Relaxed crystal structures

CuSeS (P213), relaxed in PBEsol:
{"group": "P2_13", "cell": {"a": 5.876}, "sites": [["Cu", "4a", 0.2362, 0.2362, 0.2362], ["S", "4a", 0.6451, 0.6451, 0.6451], ["Se", "4a", 0.8615, 0.8615, 0.8615]]}

NaBaSe (P4/nmm), relaxed in r2SCAN:
{"group": "P4/nmm", "origin": 2, "cell": {"a": 4.664, "c": 21.292}, "sites": [["Ba", "2c", 0.25, 0.25, 0.0777], ["Se", "2c", 0.25, 0.25, 0.2323], ["Na", "2c", 0.25, 0.25, 0.3692], ["Na", "2c", 0.25, 0.25, 0.5432], ["Ba", "2c", 0.25, 0.25, 0.7661], ["Se", "2c", 0.25, 0.25, 0.9207]]}

BaCaSe (P4/nmm), relaxed in r2SCAN:
{"group": "P4/nmm", "origin": 2, "cell": {"a": 4.672, "c": 21.943}, "sites": [["Ba", "2c", 0.25, 0.25, 0.0748], ["Se", "2c", 0.25, 0.25, 0.2257], ["Ca", "2c", 0.25, 0.25, 0.3579], ["Ca", "2c", 0.25, 0.25, 0.5476], ["Ba", "2c", 0.25, 0.25, 0.7727], ["Se", "2c", 0.25, 0.25, 0.923]]}

TaSeS (P63mc), relaxed in r2SCAN:
{"group": "P6_3mc", "cell": {"a": 3.422, "c": 25.593}, "sites": [["Ta", "2a", 0, 0, 0], ["Ta", "2a", 0, 0, 0.2518], ["S", "2b", "1/3", "2/3", 0.0577], ["Se", "2b", "2/3", "1/3", 0.9344], ["Se", "2b", "2/3", "1/3", 0.1856], ["S", "2b", "2/3", "1/3", 0.3102]]}

TaSeS (P63mc), relaxed in PBEsol:
{"group": "P6_3mc", "cell": {"a": 3.366, "c": 24.229}, "sites": [["Ta", "2a", 0, 0, 0], ["Ta", "2a", 0, 0, 0.2522], ["S", "2b", "1/3", "2/3", 0.0619], ["Se", "2b", "2/3", "1/3", 0.9297], ["Se", "2b", "2/3", "1/3", 0.1818], ["S", "2b", "2/3", "1/3", 0.3142]]}
